Relaxed surfaces of ZrSi2O6 (C2/c)

Miller indices refer to the conventional cell with roughly a = 12.1 Å, b = 8.6 Å, c = 10.1 Å, beta = 119.0°. A slab's termination, or an adsorbate's site, needn't be the most stable one. Unless it was free, the lattice is the bulk crystal's, which may come from another functional.

A (11-3) slab (96 O, 32 Si and 16 Zr atoms), relaxed in r2SCAN with the first 54 atoms held:
144
Lattice="7.484 0 0 3.5199 20.4983 0 0 0 27.0383" pbc="T T F"
O 7.959 6.393 11.228
O 6.841 17.383 11.396
O 2.709 10.949 11.467
O 5.555 1.442 11.635
O 10.134 16.617 11.717
Si 2.441 9.39 11.832
Si 4.351 2.461 11.882
O 4.99 6.579 11.872
Si 2.556 12.473 11.999
O 4.903 3.963 12.097
Zr 6.814 7.715 12.085
O 8.292 9.289 12.082
O 7.354 14.897 12.087
O 2.697 5.415 12.243
O 6.543 19.907 12.16
Si 4.257 5.336 12.685
O 3.921 12.945 12.722
O 3.575 19.997 12.768
O 5.737 9.519 12.88
Zr 1.772 0.751 12.991
Zr 7.274 11 12.991
O 8.811 12.481 13.103
O 3.49 2.004 13.215
O 3.144 9.055 13.261
Si 10.292 16.664 13.298
O 4.368 16.586 13.74
O 0.521 2.093 13.823
O 7.194 7.103 13.896
O 6.257 12.712 13.901
Zr 7.734 14.286 13.898
O 9.646 18.037 13.886
Si 4.508 9.528 13.984
O 9.558 15.421 14.111
Si 10.197 19.539 14.101
Si 4.623 12.61 14.151
O 5.473 0.061 14.348
O 4.414 5.384 14.266
O 4.355 11.051 14.516
O 7.707 4.617 14.587
O 7.647 10.285 14.837
O 6.589 15.608 14.755
O 2.503 0.247 14.992
Si 7.439 3.059 14.952
Si 5.384 16.628 15.002
Si 7.554 6.141 15.119
Zr 4.327 1.383 15.205
O 5.805 2.957 15.202
O 4.867 8.566 15.207
O 5.936 18.13 15.217
O 4.056 13.575 15.28
O 3.73 19.581 15.363
O 1.434 6.613 15.842
Si 5.29 19.503 15.805
O 8.572 13.665 15.888
O 7.818 2.081 6.706
O 2.157 4.299 6.736
Si 0.94 3.488 7.345
O 5.6 14.954 7.406
O 3.375 7.125 7.661
O 5.694 8.885 7.728
O 4.818 20.178 7.806
Zr 1.705 6.089 7.872
Si 0.492 1.066 7.968
O 7.546 4.602 8.04
O 3.111 12.834 8.039
O 8.061 7.704 8.246
O 9.131 18.107 8.237
O 5.005 17.464 8.303
O 3.345 10.154 8.371
Si 3.946 11.578 8.431
Si 4.969 15.814 8.558
O 1.478 2.313 8.725
Si 6.96 8.77 8.717
O 3.34 15.603 8.837
O 6.735 0.875 8.946
Zr 4.158 8.333 8.93
O 7.741 12.907 8.936
Si 5.081 18.964 8.886
O 7.59 10.266 8.98
O 5.375 11.792 9.04
Zr 9.307 14.076 9.039
Si 6.944 11.641 9.528
O 2.411 5.533 9.616
O 6.481 19.3 9.601
Zr 9.908 17.362 9.671
O 8.296 15.793 9.773
O 5.676 15.504 10.021
O 3.882 18.982 10.007
O 6.131 8.335 10.094
Si 1.732 2.52 10.351
O 3.313 2.421 10.633
O 3 8.508 10.642
Zr 6.667 0.082 10.774
O 2.33 13.471 10.791
Si 7.034 15.876 10.811
O 8.774 19.095 10.87
O 1.055 3.813 10.98
Si 1.657 5.351 11.017
Si 7.154 18.936 11.035
O 1.062 1.222 11.076
O 6.923 11.646 11.149
O 3.244 3.158 15.938
Zr 4.847 4.711 16.031
Zr 2.767 14.915 16.028
O 6.351 6.133 16.276
O 4.484 16.172 16.306
O 0.679 2.65 16.408
Si 7.882 10.368 16.377
O 1.962 10.449 16.821
O 3.786 6.291 17.01
O 7.157 11.693 17.02
Si 2.058 3.167 17.081
Zr 5.19 7.948 17.07
O 7.171 9.08 17.149
O 4.409 0.88 17.207
Si 2.166 6.189 17.212
Si 7.814 13.132 17.274
O 9.383 16.345 17.288
O 5.427 19.456 17.409
O 6.828 17.081 17.47
O 1.8 4.67 17.583
O 5.105 3.62 17.847
O 6.729 14.138 17.863
O 8.807 19.017 17.875
O 3.885 9.104 17.972
O 3.737 14.237 17.986
Zr 5.406 15.551 18.017
Si 8.407 17.351 18.051
Si 2.767 10.217 18.226
Si 4.414 2.283 18.299
O 2.767 2.417 18.373
O 8.949 13.054 18.437
O 1.67 7.069 18.454
O 3.611 11.58 18.643
Si 8.224 20.376 18.586
Si 3.015 13.059 18.844
O 6.061 7.608 18.947
Zr 7.813 8.355 18.939
Zr 6.098 18.365 18.994
O 5.271 1.283 19.301
O 9.112 9.88 19.336
O 4.946 16.798 19.435
O 7.901 17.378 19.579
O 7.033 20.025 19.591

A (10-1) slab (72 O, 24 Si and 12 Zr atoms), relaxed in r2SCAN with the first 40 atoms held:
108
Lattice="8.6489 0 0 0 11.6912 0 0 0 29.2005" pbc="T T F"
Zr 0.35 0.993 12.234
Zr 2.162 3.915 12.234
Zr 3.975 6.838 12.234
Zr 2.162 9.761 12.234
O 2.006 2.071 13.302
O 2.318 7.916 13.302
O 3.675 5.023 13.363
O 0.649 10.868 13.363
O 7.678 1.745 13.452
O 0.757 4.613 13.496
O 5.295 7.591 13.452
O 3.568 10.459 13.496
O 5.621 3.345 13.91
O 7.352 9.19 13.91
O 5.312 0.713 13.961
O 7.661 6.558 13.961
Si 6.324 1.939 14.278
Si 6.649 7.784 14.278
Si 4.455 4.245 14.6
Si 0.13 5.57 14.601
Si 8.519 10.091 14.6
Si 4.194 11.416 14.601
Si 2.325 2.031 14.922
Si 2 7.877 14.922
O 3.337 3.257 15.24
O 0.988 9.103 15.24
O 3.028 0.625 15.29
O 1.297 6.471 15.29
O 0.971 2.225 15.748
O 5.081 5.202 15.704
O 3.353 8.07 15.748
O 7.892 11.048 15.704
O 8 4.793 15.837
O 4.974 10.639 15.837
O 6.643 1.899 15.899
O 6.331 7.745 15.899
Zr 6.487 0.055 16.967
Zr 8.299 2.978 16.967
Zr 6.487 5.9 16.967
Zr 4.674 8.823 16.967
O 8.283 2.875 8.572
O 4.691 8.72 8.572
Zr 7.503 1.082 8.846
Zr 5.47 6.927 8.846
O 0.75 0.279 8.867
O 6.925 5.587 8.921
O 3.574 6.124 8.867
O 6.048 11.432 8.921
O 3.133 1.46 9.303
O 1.192 7.306 9.303
O 5.767 2.314 9.366
O 1.28 4.669 9.378
O 7.207 8.159 9.366
O 3.045 10.515 9.378
Si 2.182 0.19 9.607
Si 2.142 6.035 9.607
Si 0.147 3.631 9.859
Si 4.177 9.477 9.859
Si 4.399 2.072 10.197
Si 8.575 7.918 10.197
Si 7.076 5.632 10.552
Si 5.897 11.477 10.552
O 7.43 0.385 10.915
O 7.623 4.161 10.893
O 5.543 6.231 10.915
O 5.351 10.007 10.893
O 0.87 2.641 11.001
O 3.454 8.486 11.001
O 3.721 3.226 11.119
O 0.604 9.072 11.119
O 4.808 0.798 11.176
O 2.446 5.824 11.234
O 8.165 6.644 11.176
O 1.879 11.67 11.234
O 5.088 1.004 17.878
O 7.885 6.849 17.878
O 7.915 1.207 17.988
O 5.058 7.053 17.988
O 1.029 3.911 18.22
O 3.296 9.757 18.22
O 6.899 4.147 18.432
O 6.074 9.993 18.432
O 3.23 2.61 18.474
O 3.185 5.45 18.524
O 1.095 8.455 18.474
O 1.139 11.296 18.524
Si 2.564 4.002 18.912
Si 1.76 9.848 18.912
Si 4.326 1.594 19.158
Si 8.647 7.44 19.158
Si 0.095 0.616 19.312
Si 4.23 6.462 19.312
Si 6.064 4.027 19.925
Si 6.91 9.873 19.925
O 3.923 0.31 20.034
O 5.259 2.644 19.989
O 5.21 5.394 20.045
O 0.402 6.156 20.034
O 7.714 8.489 19.989
O 7.764 11.239 20.045
O 0.426 1.943 20.107
O 3.899 7.788 20.107
Zr 0.278 4.117 20.245
Zr 4.046 9.962 20.245
O 2.244 4.035 20.499
O 2.081 9.881 20.499
O 7.152 4.027 21.101
O 5.821 9.873 21.101

A (10-1) slab (120 O, 40 Si and 20 Zr atoms), relaxed in r2SCAN with the first 40 atoms held:
180
Lattice="8.6489 0 0 0 11.6912 0 0 0 38.6675" pbc="T T F"
Zr 6.487 0.055 16.967
Zr 8.299 2.978 16.967
Zr 6.487 5.9 16.967
Zr 4.674 8.823 16.967
O 6.643 4.056 18.035
O 6.331 9.901 18.035
O 8 1.162 18.097
O 4.974 7.008 18.097
O 5.081 0.753 18.23
O 0.971 3.73 18.186
O 7.892 6.598 18.23
O 3.353 9.576 18.186
O 3.028 5.33 18.644
O 1.297 11.175 18.644
O 3.337 2.698 18.695
O 0.988 8.543 18.695
Si 2.325 3.924 19.012
Si 2 9.769 19.012
Si 0.13 0.385 19.333
Si 4.455 1.71 19.334
Si 4.194 6.23 19.333
Si 8.519 7.556 19.334
Si 6.324 4.016 19.656
Si 6.649 9.862 19.656
O 5.621 2.61 20.024
O 5.312 5.242 19.973
O 7.352 8.456 20.024
O 7.661 11.088 19.973
O 0.757 1.342 20.438
O 3.568 7.187 20.438
O 7.678 4.21 20.482
O 5.295 10.055 20.482
O 3.675 0.932 20.571
O 2.006 3.884 20.632
O 0.649 6.778 20.571
O 2.318 9.73 20.632
Zr 2.162 2.04 21.701
Zr 0.35 4.963 21.701
Zr 2.162 7.885 21.701
Zr 3.975 10.808 21.701
O 8.315 2.952 8.657
O 4.659 8.797 8.657
O 0.791 0.306 8.793
Zr 7.548 1.126 8.847
O 3.534 6.151 8.793
Zr 5.425 6.971 8.847
O 6.862 5.613 8.965
O 6.112 11.459 8.965
O 3.159 1.486 9.279
O 5.787 2.347 9.269
O 1.166 7.331 9.279
O 7.187 8.193 9.269
Si 2.159 0.275 9.637
Si 2.165 6.12 9.637
O 1.305 4.711 9.669
O 3.02 10.557 9.669
Si 0.078 3.694 9.982
Si 4.246 9.54 9.982
Si 4.45 2.104 10.13
Si 8.523 7.949 10.13
Si 6.995 5.701 10.598
Si 5.978 11.547 10.598
O 7.482 0.512 10.926
O 5.491 6.358 10.926
O 3.792 3.297 11.022
O 7.525 4.227 10.97
O 0.533 9.143 11.022
O 5.448 10.073 10.97
O 0.838 2.714 11.078
O 3.486 8.559 11.078
O 1.751 0.144 11.237
O 4.853 0.873 11.158
O 2.573 5.99 11.237
O 8.12 6.719 11.158
Zr 2.258 4.048 12.045
Zr 2.066 9.894 12.045
Zr 0.355 1.164 12.413
Zr 3.969 7.009 12.413
O 2.006 2.187 13.313
O 2.318 8.033 13.313
O 0.862 4.697 13.43
O 3.713 5.129 13.378
O 3.463 10.542 13.43
O 0.611 10.975 13.378
O 7.598 1.908 13.499
O 5.375 7.754 13.499
O 5.39 0.626 13.988
O 5.444 3.296 13.957
O 7.583 6.472 13.988
O 7.53 9.142 13.957
Si 6.24 1.954 14.334
Si 6.734 7.799 14.334
Si 4.377 4.303 14.642
Si 0.161 5.569 14.566
Si 8.596 10.148 14.642
Si 4.164 11.415 14.566
Si 2.315 2.117 14.932
Si 2.009 7.962 14.932
O 3.098 0.743 15.262
O 3.205 3.414 15.32
O 1.226 6.589 15.262
O 1.119 9.26 15.32
O 0.934 2.172 15.736
O 5.08 5.238 15.715
O 3.39 8.018 15.736
O 7.894 11.083 15.715
O 8.053 4.77 15.82
O 4.921 10.615 15.82
O 6.594 1.924 15.94
O 6.379 7.77 15.94
O 3.651 2.853 22.838
O 0.694 3.159 22.834
O 7.613 5.702 22.839
O 0.674 8.698 22.838
O 3.63 9.005 22.834
O 5.36 11.548 22.839
O 2.432 0.267 22.868
O 1.892 6.112 22.868
O 7.462 1.419 23.229
O 5.511 7.264 23.229
Si 6.602 0.18 23.775
Si 6.371 6.026 23.775
O 5.426 4.667 23.932
O 7.547 10.512 23.932
Si 8.528 2.359 24.039
Si 4.446 8.205 24.039
Si 4.13 3.639 24.127
Si 0.194 9.485 24.127
Si 2.029 0.168 24.48
Si 2.296 6.013 24.48
O 0.972 1.372 24.715
O 2.93 4.55 24.712
O 3.352 7.218 24.715
O 1.394 10.396 24.712
O 7.803 3.289 25.086
O 5.17 9.135 25.086
O 6.152 0.327 25.321
O 4.811 2.753 25.325
O 6.821 6.173 25.321
O 8.162 8.599 25.325
O 3.261 0.359 25.48
O 1.064 6.204 25.48
Zr 6.255 4.18 26.097
Zr 6.718 10.026 26.097
Zr 4.607 1.087 26.685
Zr 8.367 6.933 26.685
O 4.906 5.196 27.077
O 8.068 11.042 27.077
O 7.633 5.019 27.31
O 5.341 10.864 27.31
O 3.28 2.49 27.572
O 1.044 8.336 27.572
O 1.17 1.002 27.833
O 3.155 6.847 27.833
O 5.961 2.596 27.927
O 7.012 8.442 27.927
O 1.087 3.787 27.957
O 3.237 9.633 27.957
Si 1.807 2.388 28.301
Si 2.517 8.233 28.301
Si 0.012 0.018 28.403
Si 4.313 5.863 28.403
Si 8.578 4.717 28.599
Si 4.396 10.562 28.599
O 4.078 0.429 28.867
O 0.246 6.275 28.867
O 7.671 1.03 29.202
O 5.303 6.876 29.202
Si 6.88 2.407 29.341
Si 6.093 8.253 29.341
O 3.946 4.68 29.429
O 0.379 10.526 29.429
Zr 4.112 2.713 29.537
Zr 0.212 8.559 29.537
O 7.775 3.745 29.611
O 5.198 9.591 29.611
O 2.196 2.374 29.881
O 2.129 8.22 29.881
O 5.789 2.33 30.517
O 7.184 8.175 30.517

A (11-1) slab (48 O, 16 Si and 8 Zr atoms), relaxed in r2SCAN with the first 40 atoms held:
72
Lattice="7.484 0 0 -1.4532 10.0157 0 0 0 30.4154" pbc="T T F"
O 5.555 3.199 11.789
Zr 6.701 1.63 11.942
O 1.434 9.864 11.857
O 0.223 7.521 12.119
O -1.159 9.739 12.444
O 3.49 4.622 12.675
O 5.223 0.401 12.925
O 0.521 5.071 13.094
Si 3.59 0.477 13.184
Zr 1.772 3.503 13.28
Zr 4.788 8.511 13.28
Si -0.045 6.53 13.376
O 3.023 1.935 13.466
O 5.805 6.606 13.635
O 0.055 2.384 13.885
O 3.25 7.283 14.116
O 1.868 9.501 14.44
Zr 4.327 5.377 14.618
O 0.657 7.158 14.703
O 5.473 3.808 14.771
Si 2.021 7.978 14.974
Si 6.678 2.857 15.213
O 2.503 4.356 15.159
O 5.161 9.101 15.169
O 6.126 1.548 15.981
O 0.21 3.676 16.174
Si 6.772 0.108 16.377
O 4.708 6.026 16.415
O 2.381 7.987 16.53
Si 1.77 3.889 16.569
O 0.848 0.322 16.771
O 2.416 2.45 16.965
Si 1.864 1.14 17.732
O 1.928 4.912 17.776
O 4.585 9.657 17.786
Si 5.067 6.035 17.972
O 3.069 0.189 18.174
O 6.432 6.855 18.242
Zr 2.761 8.636 18.327
O 5.22 4.512 18.505
O 0.678 6.407 7.834
O 4.716 7.239 8.901
Zr -0.797 7.375 8.871
O 1.301 3.978 9.101
Si 1.118 5.6 9.188
O 2.352 6.384 9.898
O -0.247 5.941 10.048
O -0.214 8.884 9.99
O 0.43 1.501 10.085
Si 1.425 2.795 10.22
Si 3.926 6.662 10.206
O 4.525 5.144 10.369
O 3.05 2.881 10.671
Si 4.171 3.93 11.347
O 4.226 7.656 11.466
O 0.725 3.165 11.633
Si 0.083 9.028 11.562
O 3.845 6.824 18.823
O 0.957 1.741 18.952
O 1.259 7.576 19.385
Zr 6.928 0.729 19.461
Zr 2.298 5.347 19.644
Si -0.413 7.549 19.607
O 5.523 2.094 19.737
O -1.028 9.07 19.774
Si 5.016 3.666 19.925
O 3.425 3.823 20.174
O 0.745 4.893 20.561
O -0.897 6.777 20.905
O 5.807 4.299 21.143
Si -0.475 5.325 21.653
O -0.082 5.368 23.119

A (31-4) slab (120 O, 40 Si and 20 Zr atoms), relaxed in r2SCAN with the first 68 atoms held:
180
Lattice="14.3393 0 0 -4.6773 13.7699 0 0 0 27.0216" pbc="T T F"
O 0.28 6.728 11.414
O 7.678 9.975 11.425
O 4.405 0.768 11.451
Si -1.209 6.086 11.496
O 7.218 13.604 11.49
O 11.09 3.081 11.642
Si -3.312 12.888 11.569
O 3.67 4.073 11.653
O 2.866 6.998 11.815
Si -2.386 8.819 11.751
O -2.25 7.23 12.002
Zr 6.687 8.17 12
O 1.285 9.11 11.999
Si 1.421 7.521 12.249
O 10.509 9.343 12.186
O 9.705 12.268 12.348
Si 2.347 3.453 12.432
O 2.284 13.26 12.359
O 13.647 1.803 12.55
O 6.156 2.736 12.511
Si 0.244 10.254 12.505
O 5.697 6.365 12.576
O -1.245 9.612 12.586
O -1.121 4.966 12.712
O -2.242 13.283 12.729
Si 3.572 0.651 12.872
O 5.187 9.136 12.935
O 2.881 2.093 13.14
Zr 9.114 10.337 13.114
Zr 8.261 13.668 13.212
Zr 12.085 3.228 13.31
O 3.979 11.473 13.285
O 1.673 4.43 13.49
Si 3.288 12.915 13.552
O 9.102 0.283 13.696
O 7.981 8.6 13.713
O 8.105 3.954 13.838
O 1.163 7.2 13.849
Si 6.616 3.312 13.92
O 0.704 10.829 13.914
O 7.553 11.763 13.875
Si 4.513 10.113 13.993
O 4.576 0.306 14.066
O 11.495 1.298 14.077
O 10.691 4.223 14.239
Si 5.439 6.045 14.175
O 5.575 4.455 14.426
Zr 0.173 5.396 14.424
O 9.11 6.336 14.423
O 3.994 6.568 14.61
Si 9.246 4.747 14.673
O 3.19 9.493 14.772
O 10.109 10.485 14.783
Si 10.172 0.678 14.856
Si 8.069 7.48 14.929
O 9.304 13.732 14.935
O -0.818 3.591 15
O 6.58 6.837 15.01
O 2.455 12.798 14.974
O 6.704 2.192 15.136
O 5.583 10.508 15.153
Si 6.719 11.647 15.296
O -1.328 6.361 15.359
Zr 2.6 7.563 15.538
Zr 1.747 10.893 15.636
O 6.029 13.088 15.564
Zr 5.571 0.454 15.734
O -2.536 8.698 15.709
O 12.1 3.593 7.362
O 11.824 7.207 7.457
O 2.276 0.282 7.88
O -0.044 5.282 8.028
O -2.223 10.315 7.958
Zr 12.127 5.397 8.252
O 4.576 10.619 8.378
Zr 10.997 8.694 8.53
O 9.331 1.826 8.597
O 5.296 5.735 8.647
O 0.942 7.603 8.585
Si 3.551 0.57 8.657
Zr 11.535 2.281 8.695
Si 1.141 6.003 8.713
O 11.861 0.344 8.799
O 6.918 3.359 8.752
Si 1.74 8.95 8.908
O 0.765 10.155 8.956
O 4.187 1.95 9.117
O 3.266 8.641 9.059
O 9.223 9.553 9.104
O -0.243 13.022 9.112
Si 6.583 4.938 9.166
O 8.026 5.669 9.22
O 6.55 9.343 9.194
Si 8.031 2.255 9.406
O 10.647 4.089 9.357
O 2.486 5.574 9.366
Zr -1.202 11.05 9.375
O 10.345 6.944 9.482
Si 4.883 9.316 9.52
Si 4.253 11.609 9.633
O 7.757 11.735 9.59
O 2.759 12.221 9.652
Si 7.852 10.13 9.752
O 13.294 2.371 9.942
O 6.834 1.249 10.023
O 5.287 12.789 9.964
Si 6.89 13.053 9.96
O -1.566 5.454 10.13
O -2.063 9.127 10.179
Si 9.07 6.381 10.267
O 5.163 7.871 10.453
O -2.632 11.894 10.53
Zr 4.221 6.02 10.551
Zr 1.353 13.114 10.625
Zr 5.271 2.684 10.714
O 5.92 4.636 10.663
O 4.457 10.389 10.725
O 8.597 3.002 10.758
Si 9.954 3.872 10.807
O 0.787 0.486 10.885
Si 0.039 1.951 11.026
O 8.238 7.419 11.121
O 1.219 3.051 11.308
O 0.212 11.409 11.348
O 9.602 5.315 11.406
O 9.584 1.631 16.001
Si -3.217 10.134 15.953
O 1.453 5.886 16.128
O -2.046 11.27 16.134
O 8.924 4.414 16.264
Si 0.009 0.495 16.36
Si -2.027 7.324 16.399
O 8.461 8.046 16.383
O 1.08 9.019 16.427
O 1.638 0.906 16.645
Si -1.101 3.355 16.622
O 2.45 3.522 16.582
O 7.625 11.25 16.566
O 4.207 1.482 16.718
O 0.349 12.284 16.665
O 13.479 1.747 16.896
Zr 8.145 2.451 16.942
Si 2.801 2.072 17.107
O 3.072 11.079 17.134
O 11.843 3.848 17.243
O 11.018 6.718 17.188
Si 1.562 4.714 17.255
Si -0.989 11.585 17.302
O 10.362 10.037 17.423
O 0.077 4.126 17.474
O 6.977 0.766 17.595
O 3.247 7.603 17.601
O -0.956 7.711 17.598
O 9.73 13.154 17.649
Si 0.174 8.827 17.781
Zr 10.137 4.756 17.887
Zr 9.414 7.971 18.054
O -0.519 10.263 18.094
Zr 8.659 11.127 18.148
O 4.996 5.428 18.334
O -1.711 12.538 18.414
O 8.993 3.23 18.472
O 2.261 5.291 18.567
Si 3.601 11.248 18.614
Zr 1.672 0.105 18.7
O 2.483 1.85 18.712
Si 3.692 6.131 18.677
O 5.182 11.598 18.766
O 9.272 6.23 18.923
Si 1.836 13.729 18.937
Si 2.782 8.383 19.043
O 1.163 8.474 19.011
O 10.153 0.532 19.121
O 8.476 9.431 19.062
Si 6.076 12.905 19.078
O 7.574 12.42 19.318
O 2.757 12.473 19.307
O 3.391 9.83 19.387
O 5.252 0.312 19.701
O 3.392 7.187 19.942

A (13-2) slab (120 O, 40 Si and 20 Zr atoms), relaxed in r2SCAN with the first 65 atoms held:
180
Lattice="10.1206 0 0 -0.4717 18.8221 0 0 0 27.5851" pbc="T T F"
O 5.132 9.914 11.576
Zr 1.725 1.138 11.734
O 2.346 15.369 11.735
Si 1.031 4.612 11.801
O 2.556 5.038 11.947
O 2.002 17.941 11.887
Si 5.744 13.96 12.028
Si 8.469 18.044 12.047
O 0.721 3.013 12.102
O 0.294 9.625 12.104
Si 4.018 9.071 12.35
O 9.712 12.825 12.396
O 9.804 0.563 12.475
O 4.226 13.688 12.547
O 6.94 18.288 12.525
O 8.064 6.955 12.571
Zr 8.81 2.444 12.685
O 0.088 5.421 12.845
O 2.801 10.022 12.823
O 9.085 16.755 12.799
O 7.816 4.324 12.895
O 7.437 10.885 12.974
Si 3.01 14.638 13.02
O 6.778 1.874 13.268
Si 8.679 5.666 13.324
Si 1.284 9.75 13.342
O 6.734 14.085 13.266
O 4.472 18.672 13.423
O 5.026 5.769 13.483
Si 6.469 0.276 13.569
Zr 5.774 3.75 13.637
O 4.682 8.34 13.636
O 1.896 13.795 13.794
O 2.352 0.916 13.88
Zr 2.741 17.782 13.941
O 3.602 15.827 14.003
O 4.057 2.947 14.089
O 1.271 8.402 14.247
Zr 0.179 12.993 14.246
Si 9.605 16.466 14.314
O 0.927 10.973 14.4
Si 4.67 6.993 14.54
O 1.01 16.893 14.46
O 9.34 2.657 14.617
Si 7.394 11.077 14.559
O 9.295 14.868 14.615
Si 2.943 2.104 14.863
O 8.637 5.858 14.909
O 5.865 11.321 15.038
O 8.258 12.418 14.987
O 3.152 6.72 15.06
O 6.518 18.809 15.084
Zr 7.264 14.299 15.198
O 1.727 3.055 15.336
O 8.01 9.788 15.312
O 6.269 16.179 15.408
O 8.662 17.276 15.358
O 6.362 3.917 15.487
Si 1.936 7.671 15.532
O 5.659 7.118 15.779
O 5.232 13.729 15.781
Si 7.133 17.52 15.836
Si 0.209 2.782 15.855
O 3.397 11.705 15.936
O 3.479 17.624 15.996
O 4.87 4.789 7.019
O 1.434 1.625 7.327
O -0.164 14.422 7.547
O 1.707 17.832 7.724
O -0.135 5.977 7.884
O 9.476 18.256 7.928
Zr 0.328 16.362 8.059
Si 1.288 0.313 8.196
O 7.239 13.499 8.197
O 8.322 9.146 8.408
Si 4.95 4.436 8.54
Si 8.634 14.295 8.518
O 7.624 1.19 8.597
O 5.431 8.396 8.615
O 8.414 15.949 8.597
O 0.925 10.421 8.726
O 3.453 12.07 8.744
Zr 5.416 12.813 8.831
Zr 7.593 18.064 8.776
Si 6.794 9.207 8.902
O 6.45 3.773 8.979
O 4.726 14.612 9
O 6.334 10.785 9.093
O 5.937 17.029 9.053
O 3.966 3.335 9.297
Zr 3.499 8.011 9.311
O 4.223 5.847 9.361
Si 0.226 6.314 9.37
Si 2.219 11.218 9.394
O 1.344 7.575 9.459
Si 7.09 2.354 9.589
O 1.373 0.678 9.817
O 3.034 9.824 9.805
Si 5.015 15.989 9.836
Zr 9.836 9.361 9.874
O 9.216 13.68 9.939
O 0.958 16.383 9.895
O 3.642 16.82 10.1
O 9.075 7.132 10.19
O 5.785 1.631 10.312
O 0.558 5.03 10.306
O 8.911 11.157 10.477
O 1.345 12.158 10.461
O 8.453 17.939 10.482
Si 4.562 2.615 10.612
O 7.311 8.812 10.601
O 8.18 2.573 10.783
O 6.315 6.381 10.816
Si -0.244 12.484 10.812
Si 2.217 16.682 10.83
O 6.032 12.787 10.889
Si 7.64 7.203 11.034
Zr 6.81 10.85 11.194
O 5.699 15.394 11.218
O 3.682 7.767 11.334
Zr 4.396 5.724 11.41
O 3.437 1.91 11.467
O 5.153 3.829 11.594
O 3.698 1.416 16.131
Si 4.908 12.114 16.088
Zr 4.202 15.55 16.105
O 0.826 6.823 16.301
O 0.782 12.844 16.386
O 2.466 8.896 16.493
Zr 1.631 10.847 16.544
O 0.186 1.396 16.728
Zr 9.177 6.149 16.737
O 2.632 14.697 16.83
O -0.033 4.055 16.929
Si 8.429 9.557 16.899
Si 3.721 0.065 17.001
Si 6.321 4.192 17.065
O -0.18 10.002 17.087
O 7.761 14.532 17.146
O 8.154 7.937 17.21
O 5.25 9.169 17.282
O 7.262 5.481 17.418
Si 1.293 14.028 17.387
O 6.937 17.818 17.474
O 4.795 4.456 17.558
O 5.444 11.845 17.604
O 0.144 15.152 17.564
Zr 6.029 7.277 17.664
O 1.823 18.779 17.729
O 3.838 6.975 17.802
O 4.835 16.206 17.864
O 7.01 2.974 17.965
O 7.46 10.27 18.03
O 4.95 0.026 18.051
Si 1.025 0.905 18.051
Si 5.837 10.397 18.219
Si 8.837 14.82 18.294
O 2.343 10.658 18.358
Si 5.433 17.582 18.375
Zr 3.329 9.016 18.536
Si 4.113 5.569 18.606
O 1.484 2.289 18.759
Zr 0.912 4.174 18.799
O 0.044 6.136 18.824
O 1.507 13.346 18.867
O -0.43 18.817 18.925
Si 8.029 2.593 19.12
O 2.744 4.909 19.173
O 8.485 16.092 19.235
O 9.081 13.526 19.278
O 5.44 6.149 19.362
Zr 7.998 17.964 19.429
O 4.978 9.949 19.517
O 9.171 3.564 19.577
O 1.891 7.969 19.566
O 7.858 1.182 19.737
Si 0.351 7.557 19.666
Si 0.315 12.838 19.837
O 6.054 17.624 19.831
O 0.429 11.959 21.057

A (31-1) slab (72 O, 24 Si and 12 Zr atoms), relaxed in r2SCAN:
108
Lattice="10.1206 0 0 3.804 12.8731 0 0 0 26.1167" pbc="T T F"
O 10.058 7.014 7.501
O 8.327 0.248 7.706
O 6.871 4.61 7.979
O 2.563 7.634 8.114
O 11.054 9.574 8.101
Si 10.988 7.912 8.328
Si 3.689 6.593 8.389
O 5.188 6.927 8.414
Zr 11.812 11.255 8.598
Si 8.901 1.361 8.671
O 3.237 5.096 8.688
O 3.002 0.451 8.845
O 5.641 2.002 8.808
Si 6.583 3.345 8.949
O 7.634 8.294 8.854
O 8.095 2.621 9.107
Zr 7.124 6.348 9.173
O 3.467 11.067 9.221
O 10.33 1.253 9.274
O 5.931 10.253 9.299
Zr 4.795 0.188 9.407
O 8.442 10.993 9.366
Si 7.451 9.697 9.622
O 10.84 7.721 9.982
Si 2.547 4.598 10.098
O 10.918 12.323 10.065
O 2.565 3.01 10.178
O 11.149 5.092 10.151
Si 4.71 10.72 10.205
O 6.215 4.219 10.279
O 8.726 6.042 10.319
Zr 1.938 1.176 10.352
Si 10.253 6.36 10.657
O 6.185 6.824 11.124
O 5.122 12.044 11.105
O 4.008 0.72 11.212
O 7.394 9.298 11.227
O 4.107 9.626 11.221
O 3.42 5.363 11.263
Si 11.139 12.518 11.701
O 6.474 0.983 12.008
Zr 5.502 4.828 12.055
Si 6.789 8.039 12.069
O 12.665 12.649 12.13
O 10.602 6.434 12.285
O 10.45 11.204 12.33
Si 4.954 1.43 12.39
O 1.112 1.524 12.415
O 4.774 2.992 12.386
Si 4.099 9.083 12.759
O 3.055 7.897 12.918
O 7.919 7.406 13.007
O 9.386 3.349 13.058
O 7.08 4.535 13.11
Zr 2.439 5.97 13.058
O 5.613 8.591 13.059
Zr 4.341 12.407 13.058
O 1.824 4.043 13.199
Si 10.9 2.858 13.358
O 10.225 8.948 13.73
O 3.767 10.417 13.701
Si 10.045 10.511 13.727
O 4.549 0.737 13.786
O 4.397 5.507 13.832
Si 8.21 3.902 14.047
O 6.138 12.165 13.986
Zr 9.497 7.113 14.062
O 8.525 10.958 14.109
Si 7.664 12.295 14.415
O 0.772 2.314 14.896
O 7.605 2.643 14.89
O 11.579 6.578 14.853
O 10.991 11.221 14.905
O 8.814 5.117 14.992
O 13.682 12.77 15.012
Si 4.747 5.58 15.46
O 6.273 5.899 15.798
O 8.784 7.722 15.837
Zr 13.061 10.765 15.765
Si 10.289 1.22 15.912
O 12.434 8.931 15.938
O 3.85 6.849 15.965
Si 2.332 7.343 16.019
O 4.16 4.22 16.135
O 7.886 12.491 16.051
Si 7.548 2.243 16.495
Zr 10.204 11.753 16.71
O 6.557 0.947 16.75
O 9.068 1.688 16.817
O 4.669 10.688 16.843
O 1.412 0.874 16.896
Zr 7.875 5.592 16.943
O 6.905 9.32 17.01
Si 8.416 8.595 17.167
O 7.365 3.647 17.263
O 9.359 9.939 17.309
O 11.997 11.49 17.272
O 11.762 6.845 17.428
Si 6.099 10.579 17.446
Zr 3.187 0.685 17.519
O 9.811 5.013 17.703
Si 11.31 5.348 17.728
Si 4.012 4.029 17.788
O 3.945 2.366 18.015
O 2.315 4.307 18.003
O 8.129 7.331 18.138
O 6.672 11.693 18.411
O 4.941 4.926 18.615
